Relaxed surfaces of La4As3 (I4/mmm)

Miller indices refer to the conventional cell with roughly a = 4.4 Å, c = 42.7 Å. A slab's termination, or an adsorbate's site, needn't be the most stable one. Unless it was free, the lattice is the bulk crystal's, which may come from another functional.

A (001) slab (6 As and 8 La atoms), relaxed in r2SCAN+rVV10 with the first 6 atoms held:
14
Lattice="4.3713 0 0 0 4.3713 0 0 0 34.1653" pbc="T T F"
As 2.186 2.186 13.458
La 0 0 14.187
As 0 0 17.112
La 2.186 2.186 17.186
La 0 0 20.226
As 2.186 2.186 20.165
La 0 0 7.893
As 2.186 2.186 8.609
La 2.186 0 10.988
La 0 2.186 10.988
As 0 0 23.276
La 2.186 2.186 23.283
La 0 0 26.278
As 2.186 2.186 26.335

A (110) slab (24 As and 32 La atoms), relaxed in r2SCAN+rVV10 with the first 26 atoms held:
56
Lattice="6.182 0 0 -3.091 21.4506 0 0 0 28.004" pbc="T T F"
As 3.091 2.454 12.457
La 0 3.183 12.457
As 0 6.109 12.457
La 3.091 6.183 12.457
La 0 9.222 12.457
As 3.091 9.162 12.457
La 3.091 12.228 12.457
As 0 12.289 12.457
La 0 15.268 12.457
As 3.091 15.342 12.457
La 3.091 18.267 12.457
As 0 18.996 12.457
La 1.546 0 14.002
La 4.637 0 14.002
As 0 2.454 15.548
La 3.091 3.183 15.548
As 3.091 6.109 15.548
La 0 6.183 15.548
As 0 9.162 15.548
La 3.091 9.222 15.548
La 0 12.228 15.548
As 3.091 12.289 15.548
As 0 15.342 15.548
La 3.091 15.268 15.548
La 0 18.267 15.548
As 3.091 18.996 15.548
La 0.005 0 7.851
As 3.09 6.065 9.349
As -0.001 15.385 9.349
As 0.001 2.525 9.425
As -0.001 9.159 9.357
As 3.09 12.291 9.357
As 3.092 18.926 9.425
La 3.091 3.145 9.466
La 0 6.188 9.502
La 3.09 9.212 9.482
La -0.001 12.238 9.482
La 3.09 15.263 9.502
La 0 18.305 9.466
La 4.577 0 10.846
La 1.598 0 10.855
La 4.689 0 17.149
La 1.486 0 17.158
La 0 3.145 18.538
La 3.091 6.188 18.502
La -0.001 9.212 18.522
La 3.09 12.238 18.522
La -0.001 15.263 18.502
La 3.091 18.305 18.538
As 3.092 2.525 18.579
As 3.09 9.159 18.647
As -0.001 12.291 18.647
As 0.001 18.926 18.579
As -0.001 6.065 18.655
As 3.09 15.385 18.655
La 3.096 0 20.153

A (112) slab (24 As and 32 La atoms), relaxed in r2SCAN+rVV10:
56
Lattice="6.182 0 0 0 21.6722 0 0 0 27.1775" pbc="T T F"
As 0 2.583 8.022
La 3.091 3.177 8.066
As 3.091 6.033 8.402
La 0 6.07 8.542
As 0 9.046 8.794
La 1.532 21.558 8.831
La 4.65 21.558 8.831
La 3.091 9.089 8.921
As 3.091 12.15 9.207
La 0 12.076 9.31
As 0 15.188 9.588
La 3.091 15.057 9.719
La 0 18.086 10.124
As 3.091 18.906 10.127
As 3.091 2.009 10.905
La 0 2.728 11.078
As 0 5.635 11.465
La 3.091 5.652 11.484
As 3.091 8.63 11.857
La 0 8.686 11.876
La 1.541 21.025 11.999
La 4.641 21.025 11.999
As 0 11.729 12.262
La 3.091 11.667 12.274
La 0 14.699 12.66
As 3.091 14.759 12.664
La 3.091 17.685 13.074
As 0 18.398 13.183
As 0 1.511 13.995
La 3.091 2.224 14.103
La 0 5.21 14.517
As 3.091 5.15 14.514
As 0 8.18 14.916
La 3.091 8.242 14.904
La 1.541 20.556 15.178
La 4.641 20.556 15.178
La 0 11.223 15.302
As 3.091 11.279 15.321
As 0 14.274 15.712
La 3.091 14.256 15.693
La 0 17.18 16.099
As 3.091 17.9 16.272
As 3.091 1.003 17.051
La 0 1.823 17.054
La 3.091 4.852 17.459
As 0 4.721 17.59
La 0 7.833 17.867
As 3.091 7.759 17.97
La 3.091 10.82 18.257
La 1.532 20.023 18.347
La 4.65 20.023 18.347
As 0 10.863 18.384
La 0 13.839 18.635
As 3.091 13.876 18.775
La 3.091 16.732 19.112
As 0 17.326 19.156

A (114) slab (24 As and 32 La atoms), relaxed in r2SCAN+rVV10 with the first 20 atoms held:
56
Lattice="6.182 0 0 3.091 22.3237 0 0 0 28.1192" pbc="T T F"
As 6.182 5.014 11.802
La 3.091 5.085 11.823
La 6.182 17.553 12.199
As 3.091 18.253 12.401
As 3.091 7.948 12.648
La 6.182 8.006 12.664
La 3.091 10.894 13.497
As 6.182 10.952 13.514
As 6.182 0.646 13.76
La 3.091 1.347 13.962
La 6.182 13.815 14.339
As 3.091 13.886 14.359
La 4.637 20.184 14.566
La 7.728 20.184 14.566
As 3.091 4.158 14.772
La 6.182 4.229 14.793
La 3.091 16.697 15.169
As 6.182 17.397 15.371
La 3.091 7.15 15.634
As 6.182 7.092 15.618
As 6.182 2.46 7.977
La 3.091 3.047 8.128
La 4.6 21.984 8.412
La 7.764 21.983 8.413
As 3.091 5.846 8.823
La 6.182 5.87 8.98
La 3.091 18.559 9.352
As 6.182 19.353 9.479
As 6.182 8.784 9.665
La 3.091 8.808 9.797
As 3.091 11.786 10.52
La 6.182 11.697 10.625
As 3.091 1.488 10.763
La 6.182 2.198 11.028
As 6.182 14.726 11.375
La 3.091 14.576 11.491
La 4.586 21.067 11.589
La 7.778 21.067 11.589
La 6.182 10.047 16.436
As 3.091 10.12 16.464
As 6.182 22.049 16.711
La 6.182 0.499 16.832
La 3.091 13.031 17.415
As 6.182 13.085 17.382
La 3.091 3.395 17.639
La 4.63 19.285 17.712
La 7.735 19.285 17.711
As 6.182 3.276 17.754
La 6.182 15.952 18.043
As 3.091 16.557 18.188
La 6.182 6.271 18.482
As 3.091 6.187 18.572
La 3.091 9.193 19.304
As 6.182 9.16 19.404
La 6.182 11.935 20.156
As 3.091 12.043 20.227
